Relaxed surfaces of CaNbB4 (Pbam)

Miller indices refer to the conventional cell with roughly a = 6.1 Å, b = 11.8 Å, c = 3.7 Å. A slab's termination, or an adsorbate's site, needn't be the most stable one. Unless it was free, the lattice is the bulk crystal's, which may come from another functional.

A (110) slab with Ca4 beyond the crystal's formula (B32Ca12Nb8), relaxed in r2SCAN:
52
Lattice="3.6253 0 0 0 13.4187 0 0 0 29.0046" pbc="T T F"
Ca 0 7.128 7.565
Ca 0 0.918 8.89
Ca 0 10.449 9.077
B 1.813 8.343 9.233
B 1.813 6.57 9.559
B 1.813 12.384 10.019
Ca 0 4.404 10.339
Nb 0 7.631 10.512
B 1.813 2.305 10.676
B 1.813 0.532 10.88
B 1.813 9.237 10.863
B 1.813 10.96 11.24
B 1.813 6.249 11.352
Nb 0 12.505 11.463
Nb 0 1.665 11.96
B 1.813 7.91 12.145
B 1.813 3.178 12.369
B 1.813 0.177 12.685
B 1.813 4.936 12.661
Nb 0 6.505 12.93
Ca 0 9.735 12.985
B 1.813 11.786 12.963
B 1.813 1.742 13.613
B 1.813 7.755 13.955
Ca 0 3.722 14.361
B 1.813 5.922 14.402
B 1.813 11.029 14.603
Ca 0 13.229 14.644
B 1.813 9.196 15.049
B 1.813 1.79 15.392
B 1.813 5.165 16.041
Ca 0 7.216 16.02
Nb 0 10.446 16.075
B 1.813 3.355 16.32
B 1.813 12.015 16.343
B 1.813 0.354 16.636
B 1.813 9.041 16.86
Nb 0 1.867 17.045
Nb 0 4.446 17.542
B 1.813 10.702 17.653
B 1.813 5.992 17.765
B 1.813 3.001 18.124
B 1.813 7.714 18.142
B 1.813 1.228 18.329
Nb 0 9.32 18.493
Ca 0 12.547 18.666
B 1.813 4.567 18.985
B 1.813 10.381 19.446
B 1.813 8.608 19.772
Ca 0 6.502 19.928
Ca 0 2.615 20.114
Ca 0 9.823 21.44

A (110) slab with B4Ca6 beyond the crystal's formula (B36Ca14Nb8), relaxed in r2SCAN:
58
Lattice="3.6253 0 0 0 13.4187 0 0 0 33.8596" pbc="T T F"
Ca 0 0.879 9.437
Ca 0 4.159 10.023
B 1.813 2.077 11.034
Ca 0 11.533 11.265
B 1.813 0.458 11.414
Ca 0 7.55 11.495
B 1.813 5.388 11.665
B 1.813 3.538 12.021
B 1.813 9.526 12.414
B 1.813 12.982 12.944
Ca 0 1.595 13.01
Nb 0 4.788 12.993
B 1.813 11.143 13.244
B 1.813 6.347 13.263
B 1.813 8.125 13.606
Nb 0 9.669 13.822
B 1.813 3.403 13.858
Nb 0 12.245 14.389
B 1.813 5.066 14.59
B 1.813 0.364 14.835
B 1.813 10.79 15.045
B 1.813 2.116 15.173
B 1.813 8.958 15.327
Nb 0 3.689 15.432
Ca 0 6.927 15.381
B 1.813 12.335 16.016
B 1.813 4.936 16.403
Ca 0 0.895 16.838
B 1.813 3.072 16.874
B 1.813 8.229 16.986
Ca 0 10.406 17.021
B 1.813 6.365 17.456
B 1.813 12.385 17.844
Nb 0 7.612 18.427
B 1.813 2.343 18.532
Ca 0 4.374 18.478
B 1.813 9.185 18.686
B 1.813 0.511 18.814
B 1.813 10.937 19.025
B 1.813 6.235 19.27
Nb 0 12.475 19.471
Nb 0 1.632 20.038
B 1.813 7.898 20.002
B 1.813 3.176 20.254
B 1.813 0.158 20.616
B 1.813 4.954 20.596
Nb 0 6.512 20.866
Ca 0 9.705 20.85
B 1.813 11.737 20.916
B 1.813 1.774 21.446
B 1.813 7.762 21.839
B 1.813 5.912 22.194
Ca 0 3.75 22.365
B 1.813 10.843 22.446
Ca 0 13.187 22.595
B 1.813 9.223 22.825
Ca 0 7.141 23.836
Ca 0 10.422 24.423

A (110) slab with B2Ca9Nb beyond the crystal's formula (B62Ca24Nb16), relaxed in r2SCAN:
102
Lattice="7.2506 0 0 0 13.4187 0 0 0 29.0046" pbc="T T F"
Ca 0.001 7.063 7.61
Ca 3.624 7.063 7.61
Ca 0.064 1.226 8.888
Ca 3.561 1.226 8.888
Ca 0.025 10.359 9.137
Ca 3.6 10.359 9.137
B 1.813 8.31 9.253
B 5.438 8.32 9.266
B 5.438 6.549 9.607
B 1.813 6.551 9.593
B 1.813 12.423 10.03
Ca 0.016 4.442 10.38
Ca 3.609 4.442 10.38
Nb 3.628 7.615 10.547
Nb 7.248 7.615 10.547
B 1.813 2.341 10.687
B 5.438 0.693 10.838
B 5.438 2.439 10.751
B 1.813 0.56 10.85
B 1.813 9.228 10.868
B 5.438 9.199 10.936
B 1.813 11.009 11.219
Nb 3.791 12.532 11.299
Nb 7.085 12.532 11.299
B 1.813 6.246 11.39
B 5.438 6.23 11.4
B 5.438 10.846 11.398
Nb 3.647 1.681 11.954
Nb 7.229 1.681 11.954
B 1.813 7.898 12.166
B 5.438 7.878 12.187
B 1.813 3.173 12.383
B 5.438 3.215 12.42
B 1.813 0.158 12.601
B 5.438 0.183 12.631
B 1.813 4.927 12.691
B 5.438 4.94 12.736
B 1.813 11.818 12.864
B 5.438 11.783 12.931
Nb 3.63 6.492 12.976
Nb 7.246 6.492 12.976
Ca 0.029 9.738 12.978
Ca 3.596 9.738 12.978
B 1.813 1.733 13.596
B 5.438 1.759 13.622
B 1.813 7.747 13.97
B 5.438 7.753 13.977
Ca 3.634 3.715 14.423
Ca 7.242 3.715 14.423
B 1.813 5.901 14.42
B 5.438 5.892 14.453
B 1.813 11.059 14.551
B 5.438 11.051 14.585
Ca 0.009 13.236 14.582
Ca 3.616 13.236 14.582
B 1.813 9.198 15.027
B 5.438 9.204 15.034
B 1.813 1.774 15.383
B 5.438 1.799 15.408
Ca 3.654 7.213 16.027
Ca 7.222 7.213 16.027
Nb 0.004 10.459 16.029
Nb 3.621 10.459 16.029
B 5.438 5.134 16.141
B 1.813 5.169 16.074
B 1.813 12.011 16.269
B 5.438 12.024 16.314
B 1.813 3.35 16.374
B 5.438 3.374 16.403
B 1.813 0.317 16.584
B 5.438 0.36 16.622
B 1.813 9.073 16.817
B 5.438 9.053 16.839
Nb 0.022 1.851 17.05
Nb 3.604 1.851 17.05
B 1.813 6.105 17.607
B 1.813 10.722 17.604
B 5.438 10.705 17.615
Nb 0.165 4.419 17.706
Nb 3.46 4.419 17.706
B 5.438 5.942 17.786
B 5.438 7.723 18.136
B 1.813 7.752 18.068
B 1.813 2.839 18.167
B 5.438 2.973 18.154
B 1.813 1.093 18.254
B 5.438 1.192 18.318
Nb 0.003 9.336 18.457
Nb 3.623 9.336 18.457
Ca 3.641 12.509 18.624
Ca 7.235 12.509 18.624
B 5.438 4.528 18.974
B 1.813 10.402 19.398
B 5.438 10.401 19.412
B 1.813 8.631 19.739
B 5.438 8.641 19.751
Ca 3.651 6.592 19.868
Ca 7.225 6.592 19.868
Ca 3.689 2.306 20.117
Ca 7.187 2.306 20.117
Ca 3.627 9.889 21.395
Ca 7.249 9.889 21.395

A (110) slab with B2Ca8 beyond the crystal's formula (B66Ca24Nb16), relaxed in r2SCAN:
106
Lattice="3.6253 0 0 0 26.8373 0 0 0 29.0046" pbc="T T F"
Ca 0 7.005 7.519
Ca 0 20.627 7.615
Ca 0 13.891 8.588
Ca 0 0.88 8.89
Ca 0 10.314 9.019
Ca 0 23.862 9.112
B 1.813 8.234 9.186
B 1.813 21.783 9.312
B 1.813 6.469 9.519
B 1.813 19.997 9.611
B 1.813 12.186 9.925
B 1.813 15.388 9.855
B 1.813 25.783 10.041
Ca 0 17.925 10.097
Ca 0 4.344 10.289
Nb 0 7.539 10.461
B 1.813 13.825 10.631
Nb 0 21.054 10.59
B 1.813 2.272 10.665
B 1.813 9.143 10.811
B 1.813 0.513 10.883
B 1.813 22.663 10.925
B 1.813 16.355 11.058
B 1.813 10.884 11.161
B 1.813 6.172 11.316
B 1.813 24.375 11.282
Nb 0 12.45 11.389
B 1.813 19.681 11.441
Nb 0 25.915 11.481
Nb 0 15.099 11.79
Nb 0 1.651 11.955
B 1.813 7.837 12.09
B 1.813 21.354 12.216
B 1.813 3.152 12.363
B 1.813 13.634 12.531
B 1.813 4.886 12.635
B 1.813 16.706 12.611
B 1.813 0.173 12.696
Nb 0 6.444 12.891
Ca 0 9.68 12.907
B 1.813 11.744 12.858
B 1.813 18.437 12.888
Nb 0 19.953 13.015
Ca 0 23.175 13.044
B 1.813 25.216 12.989
B 1.813 1.735 13.61
B 1.813 15.187 13.567
B 1.813 7.702 13.897
B 1.813 21.211 14.041
Ca 0 3.7 14.357
B 1.813 5.889 14.368
B 1.813 10.985 14.5
Ca 0 13.235 14.524
Ca 0 17.134 14.481
B 1.813 19.385 14.505
B 1.813 24.48 14.637
Ca 0 26.67 14.648
B 1.813 9.158 14.964
B 1.813 22.668 15.107
B 1.813 1.797 15.394
B 1.813 15.183 15.437
B 1.813 5.154 16.015
Ca 0 7.194 15.961
Nb 0 10.417 15.989
B 1.813 11.932 16.117
B 1.813 18.626 16.147
Ca 0 20.69 16.098
Nb 0 23.926 16.113
B 1.813 3.359 16.309
B 1.813 13.664 16.394
B 1.813 25.484 16.37
B 1.813 16.736 16.474
B 1.813 0.38 16.642
B 1.813 9.015 16.789
B 1.813 22.533 16.914
Nb 0 1.882 17.05
Nb 0 15.271 17.214
Nb 0 4.455 17.523
B 1.813 10.689 17.563
Nb 0 17.92 17.616
B 1.813 5.995 17.723
B 1.813 24.198 17.689
B 1.813 19.486 17.844
B 1.813 14.014 17.947
B 1.813 3.02 18.121
B 1.813 7.707 18.079
B 1.813 21.227 18.194
B 1.813 1.26 18.339
Nb 0 9.315 18.414
B 1.813 16.545 18.374
Nb 0 22.831 18.544
Ca 0 26.026 18.716
Ca 0 12.445 18.907
B 1.813 4.586 18.964
B 1.813 18.184 19.08
B 1.813 14.981 19.15
B 1.813 10.373 19.394
B 1.813 23.901 19.486
B 1.813 8.586 19.693
B 1.813 22.136 19.818
Ca 0 6.507 19.892
Ca 0 20.055 19.985
Ca 0 2.652 20.115
Ca 0 16.479 20.416
Ca 0 9.743 21.389
Ca 0 23.365 21.486
